Relaxed surfaces of Th2InSb (Fm-3m)

Miller indices refer to the conventional cell with roughly a = 7.7 Å. A slab's termination, or an adsorbate's site, needn't be the most stable one. Unless it was free, the lattice is the bulk crystal's, which may come from another functional.

A (110) slab (6 In, 6 Sb and 12 Th atoms), relaxed in r2SCAN+rVV10 with the first 8 atoms held:
24
Lattice="5.453 0 0 0 7.7116 0 0 0 29.2524" pbc="T T F"
In 0 0 13.263
Th 2.726 1.928 13.263
Sb 0 3.856 13.263
Th 2.726 5.784 13.263
Sb 2.726 0 15.989
Th 0 1.928 15.989
In 2.726 3.856 15.989
Th 0 5.784 15.989
In 0 0 7.556
Sb 0 3.856 7.612
Th 2.726 1.91 7.959
Th 2.726 5.802 7.959
Sb 2.726 0 10.52
In 2.726 3.856 10.538
Th 0 1.958 10.59
Th 0 5.753 10.59
In 0 0 18.714
Th 2.726 1.898 18.663
Sb 0 3.856 18.732
Th 2.726 5.814 18.663
Th 0 1.946 21.294
Th 0 5.765 21.294
Sb 2.726 0 21.64
In 2.726 3.856 21.697

A (331) slab (14 In, 14 Sb and 28 Th atoms), relaxed in r2SCAN+rVV10 with the first 22 atoms held:
56
Lattice="10.9059 0 0 2.7265 11.8844 0 0 0 28.0042" pbc="T T F"
Th 2.726 10.633 11.791
Th 8.179 10.633 11.791
In 5.453 8.757 12.233
In 10.906 8.757 12.233
Th 2.726 6.88 12.675
Th 8.179 6.88 12.675
Sb 5.453 5.004 13.118
Sb 10.906 5.004 13.118
Th 2.726 3.127 13.56
Th 8.179 3.127 13.56
In 5.453 1.251 14.002
In 10.906 1.251 14.002
Th 5.453 11.259 14.444
Th 10.906 11.259 14.444
Sb 2.726 9.382 14.887
Sb 8.179 9.382 14.887
Th 5.453 7.506 15.329
Th 10.906 7.506 15.329
In 2.726 5.629 15.771
In 8.179 5.629 15.771
Th 5.453 3.753 16.214
Th 10.906 3.753 16.214
Sb 4.734 3.471 8.057
Th 2.779 1.042 8.423
In 8.008 10.898 8.431
In 13.364 11.727 8.497
Th 7.509 1.334 8.626
Th 5.006 9.461 9.237
Th 11.048 9.531 9.236
Sb 8.076 8 9.316
Sb 2.603 7.273 9.355
Th 5.599 5.897 10.036
In 2.545 4.202 10.059
Th 10.594 5.991 10.155
In 8.154 4.002 10.279
Th 10.904 2.283 10.86
Th 5.276 2.361 11.068
Sb 2.716 0.375 11.364
Sb 8.134 0.426 11.409
Sb 2.737 2.127 16.64
Sb 8.224 2.076 16.595
Th 0.177 0.141 16.936
Th 5.455 0.219 17.144
In 10.931 10.384 17.725
Th 8.492 8.396 17.849
In 5.635 10.185 17.945
Th 2.581 8.489 17.968
Sb 5.577 7.113 18.649
Sb 11.009 6.386 18.688
Th 3.174 4.925 18.767
Th 8.037 4.856 18.768
Th 8.849 1.168 19.378
In 5.721 2.66 19.507
Th 2.674 1.46 19.581
In 11.078 3.489 19.573
Sb 3.446 10.915 19.947

A (111) slab (8 In, 8 Sb and 16 Th atoms), relaxed in r2SCAN+rVV10 with the first 18 atoms held:
32
Lattice="5.453 0 0 0 9.4448 0 0 0 33.4293" pbc="T T F"
Sb 2.726 1.574 12.262
Sb 0 6.297 12.262
Th 0 0 13.375
Th 2.726 4.722 13.375
In 0 3.148 14.488
In 2.726 7.871 14.488
Th 2.726 1.574 15.602
Th 0 6.297 15.602
Sb 0 0 16.715
Sb 2.726 4.722 16.715
Th 0 3.148 17.828
Th 2.726 7.871 17.828
In 2.726 1.574 18.941
In 0 6.297 18.941
Th 0 0 20.054
Th 2.726 4.722 20.054
Sb 0 3.148 21.167
Sb 2.726 7.871 21.167
Sb 0 2.332 7.918
Th 2.726 1.519 9.098
Th 0 5.556 9.179
In 0 8.972 9.62
In 2.726 4.542 10.074
Th 2.726 7.79 11.18
Th 0 2.901 11.295
Th 2.726 1.822 22.134
Th 0 6.377 22.249
In 0 0.181 23.355
In 2.726 5.195 23.809
Th 2.726 8.612 24.25
Th 0 3.203 24.331
Sb 2.726 2.391 25.511

A (321) slab (10 In, 10 Sb and 20 Th atoms), relaxed in r2SCAN+rVV10 with the first 16 atoms held:
40
Lattice="9.4448 0 0 3.1483 11.7797 0 0 0 24.8946" pbc="T T F"
Sb 7.871 1.683 10.902
Th 6.297 4.628 10.902
In 4.722 7.573 10.902
Th 3.148 10.518 10.902
Th 4.722 1.262 11.932
Sb 3.148 4.207 11.932
Th 11.019 7.152 11.932
In 9.445 10.097 11.932
In 1.574 0.841 12.963
Th 9.445 3.786 12.963
Sb 7.871 6.731 12.963
Th 6.297 9.676 12.963
Th 7.871 0.421 13.993
In 6.297 3.366 13.993
Th 4.722 6.311 13.993
Sb 3.148 9.255 13.993
In 9.201 0.418 7.568
Th 7.505 3.183 8.03
Th 4.284 9.285 8.004
Sb 5.823 6.466 8.112
Sb 10.879 8.293 8.621
In 4.557 2.436 8.676
Th 3.006 5.284 9.04
Th 9.596 11.366 8.964
Sb 6.506 10.725 9.693
Th 1.616 1.698 9.799
In 9.45 4.861 9.779
Th 8.037 7.803 9.992
Th 2.982 3.135 14.903
In 11.013 6.078 15.115
Th 9.403 9.24 15.096
Sb 4.513 0.213 15.201
Th 8.013 5.654 15.854
Th 4.572 11.352 15.93
In 6.462 8.502 16.219
Sb 9.585 2.646 16.274
Sb 5.196 4.472 16.783
Th 6.735 1.654 16.891
Th 3.514 7.756 16.864
In 11.263 10.52 17.327
